Relaxed surfaces of Ti6ON (P-31c)

Miller indices refer to the conventional cell with roughly a = 5.1 Å, c = 9.6 Å. A slab's termination, or an adsorbate's site, needn't be the most stable one. Unless it was free, the lattice is the bulk crystal's, which may come from another functional.

A (10-10) slab (6 N, 6 O and 36 Ti atoms), relaxed in r2SCAN:
48
Lattice="5.1287 0 0 0 9.6024 0 0 0 26.5441" pbc="T T F"
O 0 7.202 7.325
Ti 1.473 5.924 7.438
Ti 3.656 8.479 7.438
Ti 1.536 1.24 7.463
Ti 3.593 3.561 7.463
N 2.604 0.035 8.692
N 2.525 4.766 8.692
Ti 4.167 6.028 8.723
Ti 0.962 8.376 8.723
Ti 4.27 1.24 8.902
Ti 0.859 3.561 8.902
Ti 1.678 1.139 10.24
Ti 3.45 3.662 10.24
Ti 1.738 5.966 10.264
Ti 3.391 8.438 10.264
O 0 2.401 10.386
O 2.564 7.202 11.74
Ti 4.305 1.181 11.815
Ti 0.823 3.62 11.815
Ti 4.246 5.965 11.815
Ti 0.883 8.439 11.815
Ti 1.668 5.993 13.19
Ti 3.461 8.41 13.19
N 0 0 13.272
N 0 4.801 13.272
Ti 1.668 1.192 13.354
Ti 3.461 3.609 13.354
Ti 4.246 1.164 14.729
Ti 0.883 3.637 14.729
Ti 4.305 5.982 14.729
Ti 0.823 8.421 14.729
O 2.564 2.401 14.804
O 0 7.202 16.159
Ti 1.738 1.165 16.281
Ti 3.391 3.637 16.281
Ti 1.678 5.94 16.304
Ti 3.45 8.463 16.304
Ti 4.27 6.042 17.642
Ti 0.859 8.362 17.642
Ti 4.167 1.227 17.821
Ti 0.962 3.574 17.821
N 2.604 4.836 17.852
N 2.525 9.568 17.852
Ti 1.473 1.123 19.106
Ti 3.656 3.678 19.106
Ti 1.536 6.042 19.081
Ti 3.593 8.362 19.081
O 0 2.401 19.219

A (2-1-12) slab (10 N, 10 O and 60 Ti atoms), relaxed in r2SCAN:
80
Lattice="8.8831 0 0 0 10.8862 0 0 0 26.0096" pbc="T T F"
O 2.895 2.038 7.597
Ti 2.986 0.268 8.293
N 8.842 4.264 8.288
N 4.432 9.708 8.294
Ti 8.815 0.249 8.397
Ti 1.369 5.744 8.405
Ti 7.408 5.67 8.432
Ti 4.387 5.784 8.408
Ti 5.88 0.221 8.476
Ti 1.416 2.84 8.611
Ti 4.334 2.795 8.684
Ti 7.509 2.778 8.711
Ti 0.03 8.23 8.73
Ti 5.8 8.242 8.741
Ti 3.05 8.234 8.753
O 7.379 0.937 9.64
O 5.924 6.372 9.616
Ti 0.024 4.456 10.512
Ti 2.937 4.481 10.513
Ti 5.836 4.494 10.517
Ti 4.382 9.918 10.502
Ti 7.442 9.915 10.532
Ti 1.455 9.941 10.563
N 4.412 3.037 10.72
N 0.017 8.472 10.735
Ti 5.91 1.634 10.898
Ti 1.432 6.997 10.935
Ti 7.415 7.052 10.88
Ti 3.018 1.557 10.965
Ti 8.847 1.573 10.964
Ti 4.495 6.996 10.981
O 1.461 5.137 11.88
O 2.976 10.585 11.883
Ti 1.413 3.284 12.779
Ti 4.473 3.28 12.769
Ti 3.007 8.719 12.766
Ti 8.848 8.712 12.766
Ti 7.407 3.227 12.865
Ti 5.916 8.681 12.874
N 0 1.819 13.005
N 4.442 7.262 13.005
Ti 1.476 0.411 13.144
Ti 2.967 5.843 13.136
Ti 4.411 0.358 13.241
Ti 7.47 0.354 13.231
Ti 0.035 5.812 13.243
Ti 5.876 5.805 13.244
O 5.907 3.939 14.126
O 7.422 9.387 14.129
Ti 0.036 2.065 15.045
Ti 5.865 2.081 15.044
Ti 4.388 7.527 15.029
Ti 2.973 2.003 15.111
Ti 1.468 7.472 15.129
Ti 7.451 7.527 15.074
N 4.471 0.601 15.29
N 8.866 6.052 15.275
Ti 7.428 4.582 15.447
Ti 1.441 4.608 15.478
Ti 4.502 4.605 15.508
Ti 3.048 10.03 15.493
Ti 5.946 10.043 15.496
Ti 8.86 10.068 15.498
O 1.505 2.7 16.369
O 2.959 8.152 16.393
Ti 4.549 0.843 17.325
Ti 1.374 0.86 17.299
Ti 3.083 6.282 17.269
Ti 5.833 6.289 17.256
Ti 8.853 6.293 17.279
Ti 7.467 0.798 17.399
Ti 3.004 3.417 17.534
Ti 0.068 3.389 17.612
Ti 4.496 8.74 17.602
Ti 7.514 8.78 17.604
Ti 1.475 8.854 17.577
Ti 5.897 3.37 17.716
N 4.451 4.815 17.716
N 0.041 10.26 17.722
O 5.988 1.6 18.413

A (0001) slab (4 N, 4 O and 24 Ti atoms), relaxed in r2SCAN with the first 16 atoms held:
32
Lattice="5.1287 0 0 -2.5643 4.4415 0 0 0 32.6904" pbc="T T F"
Ti 0.799 1.474 12.151
Ti -1.688 3.013 12.151
Ti 0.889 4.397 12.151
N 0 0 13.337
Ti 1.676 0.045 14.524
Ti 4.252 1.429 14.524
Ti 1.765 2.968 14.524
O 2.564 1.481 15.738
Ti 3.453 0.045 16.952
Ti 0.877 1.429 16.952
Ti 3.363 2.968 16.952
N 0 0 18.139
Ti -0.799 1.474 19.325
Ti 1.688 3.013 19.325
Ti -0.889 4.397 19.325
O 0 2.961 20.539
Ti 3.483 0.009 7.363
Ti 0.831 1.421 7.363
Ti 3.379 3.012 7.363
N 0 0 8.551
Ti -0.805 1.479 9.705
Ti 1.686 3.005 9.705
Ti -0.881 4.399 9.705
O 0 2.961 10.928
Ti 0.806 1.473 21.76
Ti -1.692 3.007 21.76
Ti 0.886 4.403 21.76
N 0 0 22.918
Ti 1.688 0.079 24.106
Ti 4.216 1.422 24.106
Ti 1.789 2.94 24.106
O 2.564 1.481 25.1

A (11-22) slab (10 N, 10 O and 60 Ti atoms), relaxed in r2SCAN:
80
Lattice="8.8831 0 0 0 10.8862 0 0 0 26.0096" pbc="T T F"
N 0.063 0.142 8.249
Ti 8.869 1.999 8.328
O 7.357 3.381 8.257
Ti 1.456 7.186 8.329
O 5.851 8.693 8.283
Ti 3.024 1.825 8.436
Ti 5.913 1.914 8.47
Ti 4.348 7.273 8.47
Ti 7.354 7.297 8.453
Ti 2.958 4.785 8.7
Ti 8.76 4.839 8.738
Ti 1.624 10.063 8.696
Ti 7.315 10.134 8.663
Ti 4.517 10.223 8.742
Ti 5.951 4.82 8.791
N 4.477 1.173 9.64
N 8.869 6.646 9.619
Ti 4.405 3.044 10.541
Ti 1.474 3.087 10.546
Ti 7.469 3.079 10.52
Ti 0.015 8.453 10.546
Ti 5.832 8.467 10.529
Ti 2.979 8.501 10.632
O 2.972 4.527 10.744
O 1.451 9.959 10.725
Ti 0.046 0.614 10.817
Ti 2.987 0.514 10.891
Ti 5.912 0.527 10.94
Ti 1.479 5.967 10.855
Ti 4.39 6.02 10.973
Ti 7.45 6.004 10.966
N 0.024 2.391 11.844
N 4.444 7.859 11.921
Ti 8.851 4.223 12.789
Ti 2.996 4.254 12.792
Ti 1.414 9.742 12.796
Ti 4.498 9.703 12.8
Ti 5.929 4.292 12.856
Ti 7.436 9.75 12.908
O 5.941 0.299 13.005
O 7.429 5.742 13.005
Ti 7.436 1.734 13.102
Ti 1.414 1.742 13.214
Ti 4.498 1.781 13.209
Ti 2.996 7.23 13.218
Ti 5.929 7.191 13.154
Ti 8.851 7.26 13.221
N 4.444 3.625 14.089
N 0.024 9.092 14.165
Ti 4.39 5.464 15.037
Ti 7.45 5.48 15.044
Ti 2.987 0.083 15.119
Ti 5.912 0.07 15.07
Ti 1.479 5.517 15.154
Ti 0.046 10.87 15.193
O 1.451 1.524 15.285
O 2.972 6.956 15.265
Ti 2.979 2.982 15.377
Ti 0.015 3.031 15.464
Ti 5.832 3.017 15.481
Ti 1.474 8.396 15.464
Ti 4.405 8.44 15.469
Ti 7.469 8.405 15.489
N 8.869 4.838 16.391
N 4.477 10.31 16.369
Ti 5.951 6.664 17.218
Ti 4.517 1.261 17.268
Ti 7.315 1.35 17.347
Ti 1.624 1.421 17.313
Ti 8.76 6.644 17.272
Ti 2.958 6.698 17.309
Ti 4.348 4.21 17.539
Ti 5.913 9.569 17.54
Ti 7.354 4.186 17.557
Ti 3.024 9.659 17.573
O 5.851 2.791 17.726
Ti 1.456 4.297 17.68
Ti 8.869 9.484 17.682
N 0.063 0.456 17.761
O 7.357 8.103 17.752

A (10-11) slab (6 N, 6 O and 36 Ti atoms), relaxed in r2SCAN with the first 18 atoms held:
48
Lattice="5.1287 0 0 2.5643 10.5798 0 0 0 26.4164" pbc="T T F"
Ti 3.363 5.155 11.004
Ti 4.252 2.305 11.381
Ti 6.017 10.113 11.723
O 2.564 3.429 11.844
Ti 6.816 7.327 11.959
N 5.129 0.628 12.18
Ti 6.005 4.509 12.401
O 5.129 8.408 12.516
Ti 1.676 1.724 12.637
Ti 3.441 9.532 12.979
Ti 4.33 6.681 13.356
Ti 3.453 3.928 13.657
Ti 4.33 1.086 14.016
N 5.129 4.986 14.196
Ti 5.928 8.886 14.376
Ti 1.676 6.044 14.734
Ti 0.799 3.291 15.035
Ti 1.688 0.44 15.412
Ti 1.588 4.186 7.548
Ti 0.98 1.418 7.838
O 5.072 5.156 7.882
N 2.608 2.509 8.052
Ti 4.254 9.196 8.202
Ti 3.54 6.272 8.429
O 2.568 10.299 8.363
Ti 4.275 3.46 8.65
Ti 3.412 0.757 8.903
Ti 6.989 8.598 9.343
Ti 6.031 5.829 9.613
Ti 1.791 2.922 10.02
N 2.576 6.864 10.128
Ti 0.798 0.182 10.358
Ti 4.259 7.92 10.672
O 5.143 1.562 15.836
Ti 3.456 8.227 15.784
Ti 4.229 5.456 15.98
N 5.146 9.337 16.269
Ti 3.467 2.616 16.384
O 2.515 6.511 16.58
Ti 6.821 10.444 16.649
Ti 5.932 7.626 17.021
Ti 1.867 4.725 17.398
Ti 0.9 2.03 17.67
Ti 4.181 9.878 17.966
N 2.573 3.038 18.323
Ti 3.532 6.903 18.267
Ti 4.249 4.109 18.502
Ti 3.527 1.371 18.873

A (2-1-14) slab (12 N, 12 O and 72 Ti atoms), relaxed in r2SCAN:
96
Lattice="8.8831 0 0 0 14.0506 0 0 0 24.1024" pbc="T T F"
Ti 7.546 1.817 7.511
N 8.88 3.389 7.493
Ti 1.337 8.842 7.511
N 0.003 10.415 7.493
Ti 4.447 1.819 7.564
Ti 1.501 2.026 7.625
Ti 4.436 8.844 7.564
Ti 7.382 9.051 7.625
O 1.46 6.881 7.672
O 7.423 13.906 7.672
Ti 1.317 4.934 7.869
Ti 7.566 11.959 7.869
Ti 7.4 4.636 8.048
Ti 1.483 11.661 8.048
Ti 4.283 4.614 8.137
Ti 4.6 11.639 8.137
Ti 2.938 6.989 9.082
Ti 8.864 6.989 9.13
Ti 0.019 14.014 9.13
Ti 5.946 14.014 9.082
Ti 5.819 6.971 9.157
Ti 3.064 13.996 9.157
O 5.896 4.909 9.377
O 2.987 11.935 9.377
N 4.487 1.372 9.499
N 4.396 8.398 9.499
Ti 2.996 2.791 9.739
Ti 5.897 2.838 9.7
Ti 0.046 2.887 9.674
Ti 5.887 9.816 9.739
Ti 2.987 9.864 9.7
Ti 8.837 9.913 9.674
Ti 7.404 5.177 10.835
Ti 1.48 12.203 10.835
Ti 4.524 5.089 10.947
Ti 1.456 5.157 10.881
Ti 4.359 12.115 10.947
Ti 7.427 12.182 10.881
O 1.498 3.098 11.141
N 8.868 6.579 11.143
O 7.385 10.124 11.141
N 0.015 13.604 11.143
Ti 1.441 1.01 11.435
Ti 7.443 8.036 11.435
Ti 7.429 0.944 11.501
Ti 4.508 0.981 11.467
Ti 1.454 7.969 11.501
Ti 4.375 8.007 11.467
Ti 0.066 3.246 12.635
Ti 2.987 3.284 12.602
Ti 5.896 10.309 12.602
Ti 8.817 10.272 12.635
Ti 5.882 3.217 12.668
Ti 3.001 10.243 12.668
O 5.94 1.129 12.961
N 4.457 4.674 12.959
O 2.943 8.155 12.961
N 4.426 11.699 12.959
Ti 2.986 6.096 13.221
Ti 8.8 6.163 13.155
Ti 5.897 13.121 13.221
Ti 0.083 13.189 13.155
Ti 5.921 6.075 13.267
Ti 2.962 13.101 13.267
Ti 4.488 1.34 14.428
Ti 1.455 1.389 14.403
Ti 7.438 1.437 14.363
Ti 4.396 8.365 14.428
Ti 7.428 8.415 14.403
Ti 1.445 8.462 14.363
N 0.045 2.855 14.604
N 8.838 9.88 14.604
O 7.429 6.343 14.726
O 1.454 13.369 14.726
Ti 7.506 4.282 14.945
Ti 1.378 11.308 14.945
Ti 1.504 4.264 15.02
Ti 4.461 4.264 14.972
Ti 4.422 11.289 14.972
Ti 7.379 11.289 15.02
Ti 0.158 6.639 15.966
Ti 8.725 13.665 15.966
Ti 5.924 6.617 16.054
Ti 2.959 13.642 16.054
Ti 3.124 6.319 16.233
Ti 5.759 13.344 16.233
O 2.981 4.372 16.43
O 5.902 11.397 16.43
Ti 5.942 2.202 16.478
Ti 0.005 2.409 16.538
Ti 2.941 9.227 16.478
Ti 8.878 9.434 16.538
N 4.439 0.838 16.609
Ti 3.105 2.411 16.591
N 4.444 7.864 16.609
Ti 5.779 9.436 16.591

A (10-12) slab (8 N, 8 O and 48 Ti atoms), relaxed in r2SCAN with the first 25 atoms held:
64
Lattice="5.1287 0 0 0 13.0811 0 0 0 27.207" pbc="T T F"
Ti 0.889 3.192 11.659
Ti 3.453 9.672 11.725
O 2.564 7.806 11.954
Ti 1.765 5.904 12.222
Ti 4.252 12.414 12.254
N 2.564 4.033 12.498
N 0 10.573 12.498
Ti 0.877 8.732 12.741
Ti 3.363 2.161 12.774
O 2.564 0.26 13.041
Ti 4.24 4.873 13.336
Ti 1.676 11.474 13.27
Ti 0.877 1.116 13.904
Ti 3.363 7.687 13.871
Ti 1.688 3.933 14.352
Ti 4.33 10.443 14.385
Ti 3.453 0.176 14.92
Ti 0.889 6.656 14.986
O 0 4.789 15.215
Ti 4.33 2.888 15.482
Ti 1.688 9.398 15.515
N 0 1.016 15.758
N 2.564 7.557 15.758
Ti 3.441 5.716 16.001
Ti 0.799 12.226 16.034
Ti 3.482 0.674 7.513
Ti 0.831 7.072 7.539
Ti 4.128 3.432 8.021
Ti 1.703 9.828 8.075
O 0.042 10.798 8.603
Ti 0.899 12.626 8.554
Ti 3.334 6.153 8.659
Ti 1.756 2.348 9.004
Ti 4.399 8.946 8.988
N 2.564 0.491 9.228
N 5.066 7.059 9.264
Ti 3.47 11.683 9.382
Ti 0.737 5.183 9.515
O 0.038 3.249 9.747
Ti 4.261 1.38 10.005
Ti 1.652 7.874 10.085
Ti 0.82 10.68 10.628
Ti 3.464 4.1 10.651
Ti 1.788 0.355 11.122
Ti 4.25 6.954 11.136
O 0.011 10.318 16.296
Ti 4.253 8.452 16.489
Ti 1.688 1.862 16.569
Ti 0.85 4.668 17.082
Ti 3.445 11.154 17.123
Ti 4.288 0.931 17.669
Ti 1.809 7.474 17.675
Ti 0.865 10.208 18.191
Ti 3.482 3.652 18.281
O 2.607 1.752 18.507
Ti 4.385 6.311 18.597
Ti 1.866 12.889 18.601
Ti 0.981 2.717 19.116
N 0.052 4.475 19.105
N 2.534 10.983 19.109
Ti 3.347 9.121 19.178
Ti 4.26 11.857 19.539
Ti 1.739 5.501 19.564
O 2.891 7.158 19.56

A (11-23) slab (12 N, 12 O and 72 Ti atoms), relaxed in r2SCAN with the first 36 atoms held:
96
Lattice="8.8831 0 0 -4.4415 12.304 0 0 0 26.343" pbc="T T F"
N 0 6.954 10.988
Ti -3.013 11.926 11.413
Ti 0.045 11.934 11.422
Ti 2.968 11.878 11.353
O 1.481 10.43 11.488
Ti -3.013 8.935 11.563
Ti 0.045 8.927 11.554
Ti 2.968 8.983 11.624
N 4.442 1.603 11.989
Ti 1.474 6.527 12.353
Ti -1.429 6.576 12.414
Ti 4.397 6.583 12.423
O 2.961 5.08 12.489
Ti 1.474 3.633 12.624
Ti 4.397 3.577 12.555
Ti 7.454 3.584 12.564
N 4.442 8.557 12.989
Ti 0.045 1.233 13.424
Ti 2.968 1.177 13.354
Ti 5.87 1.226 13.414
O -2.961 12.034 13.489
Ti 1.429 10.538 13.564
Ti 4.486 10.531 13.555
Ti -1.474 10.587 13.625
N 0 3.207 13.99
Ti 5.915 8.131 14.354
Ti -0.045 8.187 14.424
Ti 3.013 8.179 14.415
O -1.481 6.683 14.49
Ti -0.045 5.18 14.556
Ti 3.013 5.188 14.565
Ti 5.915 5.236 14.626
N 0 10.16 14.99
Ti 1.429 2.829 15.416
Ti 4.486 2.836 15.425
Ti 7.409 2.78 15.355
O 1.456 7.177 7.292
Ti 0.059 8.75 7.548
Ti 2.941 8.612 7.644
Ti -3.009 8.678 7.559
Ti 0.004 5.761 7.719
Ti 2.983 5.81 7.685
Ti 5.915 5.764 7.683
N 0.054 10.64 8.031
O 2.964 1.809 8.29
Ti 4.348 3.37 8.437
Ti 7.457 3.374 8.423
Ti 4.331 0.241 8.54
Ti 1.532 3.362 8.501
Ti 1.467 0.443 8.685
Ti 7.384 0.37 8.703
N 4.424 5.342 8.994
Ti -1.506 10.328 9.313
Ti 1.484 10.276 9.406
Ti 4.486 10.297 9.428
Ti 1.392 7.308 9.548
Ti 4.466 7.335 9.573
Ti -1.461 7.393 9.59
O -2.951 8.828 9.556
N 4.441 12.289 9.959
Ti 5.919 4.91 10.331
Ti 3.001 4.93 10.419
Ti -0.046 4.978 10.416
Ti -0.045 1.979 10.541
Ti 3.025 1.974 10.526
O 7.404 3.476 10.489
Ti 5.922 2.017 10.585
O 5.91 1.319 15.506
Ti 0.044 12.11 15.638
Ti -2.976 12.173 15.557
Ti 2.984 12.185 15.63
N 4.443 4.82 16.02
O 2.933 8.262 16.424
Ti 1.454 9.704 16.399
Ti 4.419 9.741 16.395
Ti -1.391 9.753 16.44
Ti 4.389 6.812 16.536
Ti -1.484 6.807 16.56
Ti 1.489 6.755 16.655
N 4.488 11.747 16.963
Ti 2.947 4.374 17.268
Ti 5.96 4.46 17.275
Ti 0.073 4.516 17.426
Ti 0.093 1.416 17.521
Ti 6.046 1.564 17.541
Ti 2.907 1.509 17.553
O 1.454 3 17.671
N -0.066 6.398 17.953
N 4.506 0.695 18.19
Ti -2.964 8.412 18.335
Ti -2.966 11.225 18.256
Ti 3.054 11.265 18.283
Ti 2.96 8.435 18.416
Ti 0.022 11.141 18.396
Ti -0.077 8.242 18.475
O -1.493 9.818 18.73

A (11-23) slab (24 N, 24 O and 144 Ti atoms), relaxed in r2SCAN:
192
Lattice="8.8831 0 0 0 24.6079 0 0 0 26.9789" pbc="T T F"
O 1.448 7.285 7.323
Ti 0.034 8.805 7.606
Ti 5.855 8.796 7.643
Ti 0.004 5.846 7.729
Ti 5.929 5.889 7.7
Ti 2.993 5.953 7.694
Ti 2.944 8.731 7.718
N 0.073 10.67 8.108
O 2.922 1.967 8.172
Ti 7.425 3.447 8.376
Ti 4.32 3.526 8.377
O 7.405 14.109 8.35
Ti 4.421 0.6 8.482
Ti 1.514 3.483 8.468
Ti 7.469 0.429 8.617
Ti 1.475 0.538 8.635
Ti 8.76 12.559 8.619
Ti 3.031 15.624 8.633
Ti 8.853 15.613 8.602
Ti 5.934 15.582 8.704
Ti 2.929 12.745 8.819
Ti 5.884 12.763 8.765
N 4.485 23.362 8.775
N 4.429 5.455 9.001
N 8.821 17.503 9.036
O 1.443 20.979 9.209
Ti 2.876 22.497 9.322
Ti 6.04 22.451 9.341
Ti 7.382 10.379 9.418
Ti 0.078 22.588 9.361
Ti 1.472 10.309 9.512
Ti 4.482 10.349 9.533
Ti 0.077 19.425 9.464
Ti 1.382 7.367 9.588
Ti 4.465 7.41 9.646
Ti 7.417 7.467 9.646
O 5.929 8.894 9.664
Ti 5.979 19.525 9.687
Ti 2.944 19.613 9.655
N 0.038 24.584 9.901
N 4.438 12.329 10.078
Ti 5.919 4.964 10.32
Ti 3.028 2.049 10.441
O 7.403 3.513 10.432
Ti 3.004 5 10.41
Ti 8.826 5.026 10.411
Ti 7.403 17.169 10.449
Ti 1.491 17.251 10.361
Ti 8.833 1.995 10.482
Ti 5.91 2.057 10.465
Ti 4.392 17.21 10.497
Ti 7.496 14.233 10.605
Ti 1.48 14.343 10.682
Ti 4.42 14.307 10.667
O 2.942 15.774 10.657
N 4.443 19.204 10.927
N 8.875 6.989 11.035
Ti 7.425 24.156 11.239
Ti 4.483 24.256 11.16
Ti 1.468 24.176 11.295
Ti 1.397 21.179 11.429
O 5.891 22.722 11.362
Ti 0.053 11.936 11.505
Ti 2.979 11.883 11.477
Ti 5.864 11.946 11.534
Ti 4.472 21.188 11.469
Ti 7.392 21.249 11.516
O 1.484 10.438 11.598
Ti 0.058 8.927 11.66
Ti 2.973 8.993 11.724
Ti 5.888 8.97 11.692
N 4.457 1.587 11.861
N 0.011 13.882 12.068
Ti 1.49 6.537 12.357
Ti 7.436 6.606 12.429
Ti 5.901 18.797 12.361
Ti 3.019 18.89 12.4
Ti 8.809 18.872 12.377
Ti 4.39 3.546 12.509
Ti 1.479 3.635 12.544
Ti 7.442 3.592 12.503
O 2.982 5.086 12.483
Ti 4.4 6.604 12.47
O 7.393 17.35 12.514
Ti 8.83 15.841 12.628
Ti 3.001 15.871 12.684
Ti 5.91 15.903 12.711
N 0 20.848 12.882
N 4.443 8.572 13.087
Ti 2.977 1.144 13.208
Ti 0.052 1.222 13.312
Ti 5.875 1.213 13.293
Ti 7.412 13.489 13.445
Ti 0.041 22.824 13.429
Ti 5.854 22.856 13.439
O 1.483 24.32 13.366
Ti 1.412 13.516 13.54
Ti 2.97 22.882 13.534
O 5.925 12.051 13.612
Ti 4.483 13.547 13.55
Ti 4.494 10.541 13.667
Ti 1.433 10.551 13.686
Ti 7.418 10.619 13.771
N 0.002 3.192 13.892
N 4.442 15.523 14.097
Ti 1.468 20.468 14.268
Ti 7.443 20.501 14.295
Ti 5.921 8.129 14.435
Ti 4.388 20.53 14.351
Ti 8.841 5.16 14.509
O 7.423 6.678 14.496
Ti 3 8.172 14.476
Ti 8.832 8.217 14.47
O 2.952 19.022 14.465
Ti 2.994 5.157 14.55
Ti 5.932 5.227 14.622
Ti 4.368 17.499 14.602
Ti 7.461 17.481 14.579
Ti 1.459 17.574 14.618
N 4.452 22.489 14.911
N 0.016 10.177 15.118
Ti 1.446 2.794 15.287
Ti 4.5 2.836 15.319
Ti 7.414 2.771 15.255
O 5.926 1.326 15.381
Ti 1.422 24.426 15.445
Ti 2.95 15.122 15.463
Ti 0.031 15.184 15.51
Ti 4.495 24.435 15.474
Ti 7.421 24.488 15.502
O 1.449 13.65 15.617
Ti 5.839 15.192 15.55
Ti 2.983 12.216 15.74
Ti 5.91 12.196 15.684
Ti 0.042 12.116 15.819
N 4.434 4.775 15.944
N 0.002 17.167 16.052
O 7.384 20.598 16.322
Ti 5.922 22.028 16.297
Ti 8.861 22.065 16.312
Ti 3.054 22.139 16.374
O 2.961 8.25 16.547
Ti 1.468 9.707 16.514
Ti 7.47 9.715 16.538
Ti 4.392 9.769 16.497
Ti 2.962 19.203 16.53
Ti 8.833 19.162 16.482
Ti 4.385 6.738 16.568
Ti 7.445 6.764 16.569
Ti 5.933 19.12 16.618
Ti 1.477 6.8 16.659
N 8.88 24.042 16.901
N 4.48 11.788 17.078
O 1.487 2.87 17.315
Ti 2.976 4.297 17.333
Ti 0.024 4.354 17.333
Ti 1.537 16.846 17.292
Ti 7.385 16.758 17.323
Ti 0.04 1.414 17.446
Ti 5.824 4.397 17.391
Ti 5.914 1.455 17.467
Ti 4.518 16.946 17.515
Ti 2.941 1.385 17.561
Ti 4.52 13.783 17.618
Ti 1.599 13.921 17.638
Ti 7.318 13.875 17.657
O 5.885 15.392 17.77
N 4.379 18.868 17.943
N 8.87 6.309 17.978
N 0.044 13.01 18.204
Ti 1.443 23.608 18.214
Ti 7.371 23.627 18.16
Ti 5.916 11.225 18.344
Ti 7.472 20.748 18.346
Ti 1.492 20.79 18.275
Ti 3.028 11.335 18.362
Ti 4.411 20.758 18.377
Ti 4.319 23.813 18.36
Ti 5.956 8.281 18.511
Ti 8.863 11.163 18.497
Ti 8.761 8.237 18.602
Ti 2.983 8.316 18.603
O 2.963 22.263 18.629
O 7.363 9.796 18.807
N 4.514 1.094 18.871
Ti 1.413 2.968 19.336
Ti 7.385 3.033 19.261
Ti 7.434 5.811 19.285
Ti 1.487 5.874 19.279
Ti 4.445 5.918 19.25
Ti 4.476 2.959 19.373
O 5.89 4.478 19.656
